Relaxed point defects in Mg2Si2AsP3 (C2)

Each is one defect in a periodic cell, named by the atoms that it adds and removes. Nearby atoms may have rearranged, and its site needn't be the most stable one. Unless it was free, the lattice is the bulk crystal's, which may come from another functional.

Mg in place of one As atom (As5Mg13P18Si12, charge +4, atomic moments summing to 0.4 μB), relaxed in r2SCAN:
48
Lattice="3.0899 -8.6287 5.0682 3.0899 8.6287 5.0682 -5.5876 0 10.1416" pbc="T T T"
P 0.958 1.331 3.515
Mg -1.003 -0.031 4.476
Mg 1.614 -6.036 5.456
Mg 1.245 -2.743 5.636
Mg 1.171 2.883 5.691
P -0.672 -1.4 6.559
Si 3.502 0.072 6.993
Si 3.517 5.851 6.969
P 1.718 -4.529 7.511
P 1.656 1.227 7.515
Si 3.746 -5.443 7.568
P 1.711 6.957 7.674
Si -0.15 0.068 8.172
Si -0.136 5.801 8.191
Si -0.139 -5.641 8.268
P 4.101 -1.361 8.63
P -1.836 1.503 8.641
P 4.037 4.34 8.636
P -1.772 -4.186 8.688
Mg 1.895 2.965 9.29
Mg 2.178 -2.882 9.434
Mg -3.596 -0.123 9.434
As 0.299 -6.925 10.142
As 0.375 -1.145 10.114
As 0.163 4.597 10.166
Mg -1.582 2.83 10.787
Mg -1.491 -2.843 10.858
Mg 3.686 -0.475 10.911
P 2.443 1.673 11.55
P 2.392 -4.252 11.598
P -3.454 -1.356 11.626
P -3.401 4.388 11.683
Si 0.765 0.115 12.025
Si 0.723 -5.678 12.068
Si 0.734 5.834 12.078
P -1.091 7.02 12.628
P -1.021 1.3 12.681
P -1.066 -4.514 12.765
Si -2.946 -5.636 13.074
Si -2.781 0.05 13.269
Si -2.856 5.863 13.312
P 1.342 -1.319 13.647
Mg -0.505 -2.835 14.579
Mg -0.553 2.933 14.561
As -2.396 -1.196 15.197
As -2.495 4.553 15.212
Mg 1.535 -0.006 15.802
P -0.367 1.446 16.67

Mg in place of one As atom (As5Mg13P18Si12, charge -2, atomic moments summing to 0.3 μB), loosely relaxed in r2SCAN:
48
Lattice="3.0899 -8.6287 5.0682 3.0899 8.6287 5.0682 -5.5876 0 10.1416" pbc="T T T"
P 1.079 -4.387 3.515
P 1.094 1.528 3.788
Mg -0.885 0.051 4.439
Mg 1.912 -6.154 5.395
Mg 1.195 -2.93 5.68
Mg 1.368 2.959 5.83
P -0.67 -1.377 6.576
Si 3.852 -5.873 7.015
Si 3.493 0.053 6.993
Si 3.577 5.907 7.062
P 1.789 -4.633 7.529
P 1.656 1.221 7.628
P 1.689 6.981 7.68
Si -0.108 -5.715 8.153
Si -0.218 0.112 8.227
Si -0.122 5.799 8.207
P -1.808 -4.261 8.598
P 4.026 -1.435 8.608
P -1.98 1.534 8.625
Mg 2.111 -2.909 9.407
Mg 2.168 2.844 9.473
Mg -4.381 0.693 9.708
As 0.273 -6.941 10.119
As 0.262 -1.197 10.134
As 0.301 4.552 10.167
Mg -1.758 -2.733 10.693
Mg 4.349 -0.189 10.782
Mg -1.567 2.836 10.775
P -3.61 -1.137 11.55
P 2.461 -4.244 11.583
P 2.44 1.399 11.605
P -3.33 4.392 11.716
Si 0.722 -5.612 12.019
Si 0.697 0.036 12.118
Si 0.681 5.888 12.094
P -1.119 -4.416 12.503
P -1.12 1.216 12.658
P -1.033 7.179 12.83
Si -2.733 -5.888 13.163
Si -2.923 0.069 13.315
Si -2.831 5.918 13.293
P 1.255 -1.451 13.744
Mg -0.645 2.901 14.471
Mg -0.633 -2.997 14.565
As -2.494 -1.269 15.206
As -2.412 4.668 15.243
Mg 1.494 -0.035 15.862
P -0.456 1.459 16.537

Mg in place of one Si atom (As6Mg13P18Si11, charge -2), loosely relaxed in r2SCAN:
48
Lattice="3.0899 -8.6287 5.0682 3.0899 8.6287 5.0682 -5.5876 0 10.1416" pbc="T T T"
P 1.003 -4.256 3.522
P 1.038 1.357 3.731
Mg -0.93 0.028 4.433
As 2.999 4.638 5.045
Mg 1.136 -2.881 5.711
Mg 1.24 2.818 5.742
P -0.696 -1.312 6.588
Mg 3.529 -5.657 7.024
Si 3.518 0.035 6.984
Si 3.506 5.835 6.982
P 1.476 -4.421 7.618
P 1.704 7.051 7.58
P 1.741 1.242 7.666
Si -0.234 -5.608 8.237
Si -0.109 0.103 8.241
Si -0.076 5.832 8.188
P 4.062 -1.407 8.616
P -1.76 1.565 8.699
Mg 2.163 -2.91 9.445
Mg 2.3 2.859 9.547
Mg -3.69 0.106 9.555
As 0.271 -6.915 10.144
As 0.302 -1.224 10.145
As 0.452 4.614 10.134
Mg 4.304 0.028 10.718
Mg -1.622 -2.898 10.761
Mg -1.412 2.932 10.844
P 2.442 -4.261 11.625
P -3.477 -1.388 11.634
P -3.217 4.44 11.64
P 2.375 1.482 11.689
Si 0.734 -5.666 12.083
Si 0.713 0.027 12.095
Si 0.713 5.893 12.095
P -1.102 -4.505 12.649
P -1.14 1.145 12.651
P -1.038 7.133 12.724
Si -2.932 -5.735 13.178
Si -2.849 5.901 13.214
Si -2.942 -0.027 13.361
P 1.299 -1.416 13.729
P 1.083 4.357 13.71
Mg -0.855 2.878 14.452
Mg -0.537 -2.961 14.601
As -2.559 -6.967 15.056
As -2.441 -1.319 15.245
Mg 1.484 0.028 15.848
P -0.463 1.513 16.559

Mg in place of one Si atom (As6Mg13P18Si11, charge -1, atomic moments summing to 0.5 μB), relaxed in r2SCAN:
48
Lattice="3.0899 -8.6287 5.0682 3.0899 8.6287 5.0682 -5.5876 0 10.1416" pbc="T T T"
P 0.981 -4.259 3.525
P 1.026 1.327 3.722
Mg -0.943 0.012 4.442
As 3.003 4.621 5.037
Mg 1.139 -2.878 5.699
Mg 1.217 2.826 5.727
P -0.686 -1.322 6.587
Mg 3.545 -5.677 7.042
Si 3.518 0.047 6.972
Si 3.505 5.827 6.973
P 1.496 -4.427 7.598
P 1.732 1.241 7.649
P 1.703 7.032 7.59
Si -0.23 -5.595 8.242
Si -0.111 0.097 8.239
Si -0.091 5.832 8.189
P 4.099 -1.374 8.617
P -1.757 1.566 8.704
Mg 2.182 -2.907 9.447
Mg 2.254 2.866 9.528
Mg -3.644 0.077 9.556
As 0.28 -6.907 10.14
As 0.323 -1.211 10.149
As 0.423 4.626 10.144
Mg -1.599 -2.886 10.78
Mg 4.215 0.015 10.797
Mg -1.422 2.926 10.849
P 2.432 -4.258 11.625
P -3.474 -1.394 11.638
P -3.245 4.468 11.609
P 2.351 1.519 11.685
Si 0.737 -5.671 12.084
Si 0.71 0.046 12.097
Si 0.729 5.888 12.106
P -1.096 -4.512 12.665
P -1.147 1.156 12.665
P -1.025 7.125 12.72
Si -2.947 -5.71 13.161
Si -2.83 5.896 13.219
Si -2.935 -0.038 13.36
P 1.306 -1.391 13.728
P 1.105 4.376 13.735
Mg -0.815 2.883 14.467
Mg -0.521 -2.928 14.571
As -2.608 -7.045 15.005
As -2.44 -1.324 15.242
Mg 1.508 0.028 15.849
P -0.444 1.502 16.566

Si in place of one Mg atom (As12Mg23P36Si25, charge +2), relaxed in r2SCAN:
96
Lattice="-6.1798 5.7525 -10.1363 -8.6775 8.6287 5.0735 8.6775 8.6287 -5.0735" pbc="T T T"
P 1.108 12.904 -12.521
Si -0.741 17.292 -12.134
Si -0.784 11.636 -12.036
P -2.496 13.009 -11.627
P -2.44 18.7 -11.634
Si 1.55 14.402 -10.779
Mg -4.408 17.305 -10.773
Mg -4.333 11.449 -10.717
As -0.325 10.325 -10.163
As -0.247 15.945 -10.188
As -6.168 7.412 -10.124
As -6.165 13.197 -10.124
As -6.244 19.058 -10.048
Mg -2.19 8.609 -9.471
Mg 3.772 11.503 -9.5
Mg -2.263 14.354 -9.495
P 1.848 13.122 -8.817
P -4.087 15.901 -8.662
P -4.098 10.032 -8.546
Si 0.09 11.634 -8.287
Si -5.841 8.647 -8.16
Si -5.755 14.451 -8.192
Si -5.705 20.272 -8.111
P -1.659 18.44 -7.686
P -7.611 9.871 -7.575
P 4.196 9.892 -7.613
P -1.722 12.774 -7.609
P -7.577 15.627 -7.594
P -1.73 7.03 -7.545
Si 2.36 8.731 -7.037
Si -3.533 11.564 -6.972
Si -9.399 14.455 -6.989
Si 2.417 14.52 -7.039
Si -3.502 17.319 -7.014
Si -3.502 5.766 -6.924
P 0.731 10.241 -6.631
P -11.071 15.898 -6.554
P -5.211 13.003 -6.545
P 0.703 15.868 -6.538
P -5.188 18.757 -6.534
P -5.331 7.117 -6.424
Mg -1.127 8.684 -5.711
Mg -7.114 11.529 -5.699
Mg 4.688 11.513 -5.735
Mg -12.94 14.388 -5.709
Mg -1.215 14.38 -5.693
Mg -7.103 17.261 -5.721
As 2.741 7.474 -5.091
As 2.795 13.184 -5.126
As -3.091 16.075 -5.065
As -3.012 4.526 -5.016
As -3.037 10.321 -5.049
As -8.991 13.211 -5.042
Mg 0.913 5.746 -4.405
Mg -4.909 8.663 -4.359
Mg 6.784 8.653 -4.445
Mg -10.842 11.492 -4.446
Mg 0.906 11.537 -4.429
Mg -4.99 14.401 -4.415
P -0.951 7.271 -3.575
P -6.829 10.123 -3.582
P 4.88 10.099 -3.614
P -6.901 15.892 -3.576
P -12.703 13.02 -3.541
P -0.968 13.015 -3.542
Si -2.607 5.827 -3.104
Si -8.464 8.662 -3.118
Si 3.168 8.711 -3.146
Si -2.655 11.583 -3.099
Si -8.581 14.458 -3.093
Si -2.655 17.343 -3.132
P 1.408 4.132 -2.51
P -4.418 7.027 -2.512
P 1.369 9.911 -2.54
P -4.493 12.758 -2.546
P 1.426 15.613 -2.513
Si -0.409 2.944 -1.93
Si -0.425 8.709 -1.923
Si -6.304 11.584 -1.924
Si -0.435 14.487 -1.917
P -2.085 4.369 -1.464
P -2.099 10.144 -1.452
P -8.001 12.995 -1.474
P -2.14 15.887 -1.481
Mg -9.844 11.442 -0.678
Mg -4.059 14.408 -0.673
Mg -3.976 8.65 -0.603
As -5.85 10.351 0.024
Mg -1.862 5.764 0.658
Mg -7.702 8.639 0.69
Mg -1.88 11.527 0.684
P -3.756 7.236 1.512
P -9.622 10.112 1.501
P -3.744 13.074 1.486
Si -5.443 5.8 1.919
Si -5.43 11.621 1.959
